Relaxed structures: I4/mmm Sr4P2O(001) on Fm-3m BaSe(100)

5 cells of Sr4P2O(001) on 5 of BaSe(100), with [210] along [01-3]; the film is strained by −2.6% and −2.6% in the plane and +1.4% along its normal. The learned potential PET-MAD placed the film on the substrate, for up to three pairs of terminations. DFT then relaxed up to 6 Å on each side of the interface, with the rest of the substrate held and the rest of the film rigid, and the same atoms of each slab alone.

The interface (30 Ba, 15 O, 30 P, 30 Se and 60 Sr atoms), relaxed in r2SCAN+rVV10:
165
Lattice="4.6734 9.3468 0 -9.3468 4.6734 0 0 0 56" pbc="T T F"
Se 0.002 0.005 7.341
Se -4.672 4.679 7.341
Se 0.002 4.679 7.341
Se -4.672 9.352 7.341
Se 0.002 9.352 7.341
Ba -2.334 2.34 7.364
Ba -7.008 7.014 7.364
Ba -2.334 7.014 7.364
Ba 2.339 7.014 7.364
Ba -2.334 11.687 7.364
Ba 0.003 0.005 10.594
Se -2.335 2.343 10.599
Ba -4.67 4.679 10.594
Ba 0.003 4.679 10.594
Se -7.008 7.017 10.599
Se -2.335 7.017 10.599
Se 2.338 7.017 10.599
Ba -4.67 9.352 10.594
Ba 0.003 9.352 10.594
Se -2.335 11.69 10.599
Se 0 0 13.914
Ba -2.337 2.337 13.914
Se -4.673 4.673 13.914
Se 0 4.673 13.914
Ba -7.01 7.01 13.914
Ba -2.337 7.01 13.914
Ba 2.337 7.01 13.914
Se -4.673 9.347 13.914
Se 0 9.347 13.914
Ba -2.337 11.684 13.914
Ba 0 0 17.219
Se -2.337 2.337 17.219
Ba -4.673 4.673 17.219
Ba 0 4.673 17.219
Se -7.01 7.01 17.219
Se -2.337 7.01 17.219
Se 2.337 7.01 17.219
Ba -4.673 9.347 17.219
Ba 0 9.347 17.219
Se -2.337 11.684 17.219
Ba -2.334 11.684 20.442
Ba -2.309 2.35 20.543
Se 0.001 4.672 20.503
Ba -7.026 7.034 20.541
Ba -2.325 6.977 20.538
Ba 2.308 6.995 20.535
Se -4.649 9.352 20.545
Se -0.007 9.368 20.547
Se -4.668 13.992 20.548
Se -4.699 4.667 20.55
Se -2.328 11.678 23.711
Se -2.177 2.282 23.818
Ba -4.815 4.699 23.781
Se -2.389 6.854 23.817
Se 2.19 7.054 23.817
Se -6.963 7.161 23.823
Ba -4.532 9.326 23.752
Ba 0.024 9.478 23.761
Ba -4.696 13.868 23.77
Ba 0.005 4.672 23.877
Sr -2.278 11.68 26.8
Sr -0.735 1.631 26.879
Sr -3.015 5.481 26.883
Sr 0.846 7.751 26.888
Sr -6.242 8.568 26.886
P 0.048 4.687 27.423
P -5.467 12.224 27.447
P -6.401 5.533 27.451
P -2.796 8.502 27.464
P 0.911 11.168 27.467
O -0.446 1.447 29.441
O -6.055 8.849 29.436
Sr -8.335 4.233 29.534
O -3.181 5.193 29.503
O 0.571 7.924 29.459
Sr -4.162 10.304 29.547
Sr -5.068 3.736 29.558
Sr -0.885 9.813 29.561
Sr -1.858 3.297 29.691
Sr 1.975 6.073 29.695
Sr -1.328 6.601 29.693
Sr -4.615 7.024 29.695
Sr -7.903 7.443 29.701
Sr 2.4 9.359 29.692
O -2.281 11.694 29.794
P -3.679 1.881 31.878
P 0.06 4.685 31.878
P -6.483 5.619 31.878
P -2.744 8.424 31.878
P -5.548 12.162 31.878
Sr -0.409 1.413 32.51
Sr -3.213 5.152 32.51
Sr 0.525 7.956 32.51
Sr -6.017 8.89 32.51
Sr -2.279 11.694 32.51
Sr -3.682 1.88 34.93
Sr 0.057 4.684 34.93
Sr -6.486 5.619 34.93
Sr -2.747 8.423 34.93
Sr -5.551 12.162 34.93
P -0.41 1.413 35.564
P -3.214 5.152 35.564
P 0.525 7.956 35.564
P -6.018 8.891 35.564
P -2.279 11.695 35.564
O -3.68 1.881 37.764
Sr -1.81 3.282 37.765
Sr -5.083 3.75 37.764
Sr -8.353 4.217 37.765
O 0.059 4.685 37.764
O -6.484 5.62 37.764
Sr 1.928 6.086 37.765
Sr -1.344 6.554 37.764
Sr -4.615 7.021 37.765
Sr -7.887 7.489 37.764
O -2.745 8.424 37.764
Sr 2.394 9.358 37.764
Sr -0.876 9.825 37.765
Sr -4.148 10.293 37.764
O -5.549 12.163 37.764
P -0.407 1.413 39.966
P -3.212 5.152 39.966
P 0.527 7.956 39.966
P -6.016 8.891 39.966
P -2.277 11.695 39.966
Sr -3.681 1.88 40.598
Sr 0.058 4.684 40.598
Sr -6.485 5.619 40.598
Sr -2.746 8.423 40.598
Sr -5.55 12.162 40.598
Sr -0.411 1.413 43.018
Sr -3.215 5.152 43.018
Sr 0.524 7.956 43.018
Sr -6.019 8.891 43.018
Sr -2.28 11.695 43.018
P -3.682 1.881 43.652
P 0.057 4.685 43.652
P -6.486 5.619 43.652
P -2.747 8.423 43.652
P -5.551 12.162 43.652
Sr -1.817 3.279 45.913
Sr -5.084 3.748 45.914
Sr -8.359 4.214 45.913
Sr 1.922 6.083 45.913
Sr -1.346 6.552 45.914
Sr -4.621 7.018 45.913
Sr -7.888 7.487 45.914
Sr 2.393 9.356 45.914
Sr -0.882 9.822 45.913
Sr -4.15 10.291 45.914
O -0.411 1.412 46.084
O -3.215 5.151 46.084
O 0.524 7.955 46.084
O -6.019 8.89 46.084
O -2.28 11.694 46.084
P -3.68 1.875 48.089
P 0.059 4.679 48.089
P -6.484 5.614 48.089
P -2.745 8.418 48.089
P -5.549 12.157 48.089
Sr -0.416 1.42 48.673
Sr -3.22 5.158 48.673
Sr 0.519 7.963 48.673
Sr -6.024 8.897 48.673
Sr -2.285 11.701 48.673

The strained slab of I4/mmm Sr4P2O(001) alone (15 O, 30 P and 60 Sr atoms), relaxed in r2SCAN+rVV10:
105
Lattice="4.6734 9.3468 0 -9.3468 4.6734 0 0 0 35.84" pbc="T T F"
Sr -0.408 1.412 7.045
Sr -3.212 5.151 7.045
Sr 0.526 7.955 7.045
Sr -6.016 8.889 7.045
Sr -2.278 11.694 7.045
P -3.679 1.877 7.612
P 0.06 4.681 7.612
P -6.483 5.616 7.612
P -2.744 8.42 7.612
P -5.548 12.158 7.612
O -0.407 1.41 9.588
O -3.211 5.149 9.588
O 0.527 7.953 9.588
O -6.016 8.888 9.588
O -2.277 11.692 9.588
Sr -1.809 3.28 9.776
Sr -5.08 3.746 9.775
Sr -8.352 4.214 9.776
Sr 1.929 6.084 9.776
Sr -1.342 6.55 9.775
Sr -4.613 7.018 9.776
Sr -7.884 7.485 9.775
Sr 2.397 9.354 9.775
Sr -0.875 9.822 9.776
Sr -4.146 10.289 9.775
P -3.678 1.878 12.034
P 0.06 4.682 12.034
P -6.482 5.617 12.034
P -2.744 8.421 12.034
P -5.548 12.159 12.034
Sr -0.409 1.41 12.666
Sr -3.213 5.149 12.666
Sr 0.526 7.953 12.666
Sr -6.017 8.887 12.666
Sr -2.278 11.692 12.666
Sr -3.682 1.878 15.086
Sr 0.057 4.682 15.086
Sr -6.486 5.616 15.086
Sr -2.747 8.42 15.086
Sr -5.551 12.159 15.086
P -0.41 1.411 15.72
P -3.214 5.149 15.72
P 0.525 7.953 15.72
P -6.018 8.888 15.72
P -2.279 11.692 15.72
O -3.68 1.878 17.92
Sr -1.81 3.28 17.921
Sr -5.083 3.747 17.92
Sr -8.353 4.214 17.921
O 0.059 4.682 17.92
O -6.484 5.617 17.92
Sr 1.929 6.084 17.921
Sr -1.344 6.551 17.92
Sr -4.614 7.018 17.921
Sr -7.887 7.486 17.92
O -2.745 8.421 17.92
Sr 2.395 9.355 17.92
Sr -0.875 9.822 17.921
Sr -4.148 10.29 17.92
O -5.549 12.16 17.92
P -0.407 1.411 20.122
P -3.211 5.149 20.122
P 0.528 7.953 20.122
P -6.015 8.888 20.122
P -2.276 11.692 20.122
Sr -3.68 1.877 20.754
Sr 0.059 4.681 20.754
Sr -6.484 5.616 20.754
Sr -2.745 8.42 20.754
Sr -5.549 12.159 20.754
Sr -0.41 1.41 23.174
Sr -3.214 5.149 23.174
Sr 0.524 7.953 23.174
Sr -6.018 8.888 23.174
Sr -2.28 11.692 23.174
P -3.681 1.878 23.808
P 0.058 4.682 23.808
P -6.485 5.617 23.808
P -2.746 8.421 23.808
P -5.551 12.159 23.808
Sr -1.816 3.276 26.069
Sr -5.084 3.745 26.07
Sr -8.359 4.211 26.069
Sr 1.923 6.081 26.069
Sr -1.345 6.55 26.07
Sr -4.62 7.015 26.069
Sr -7.888 7.484 26.07
Sr 2.394 9.354 26.07
Sr -0.881 9.819 26.069
Sr -4.149 10.288 26.07
O -0.411 1.409 26.24
O -3.215 5.148 26.24
O 0.524 7.952 26.24
O -6.019 8.887 26.24
O -2.28 11.691 26.24
P -3.679 1.872 28.245
P 0.059 4.676 28.245
P -6.484 5.611 28.245
P -2.745 8.415 28.245
P -5.549 12.154 28.245
Sr -0.415 1.417 28.829
Sr -3.219 5.156 28.829
Sr 0.519 7.96 28.829
Sr -6.024 8.895 28.829
Sr -2.285 11.698 28.829
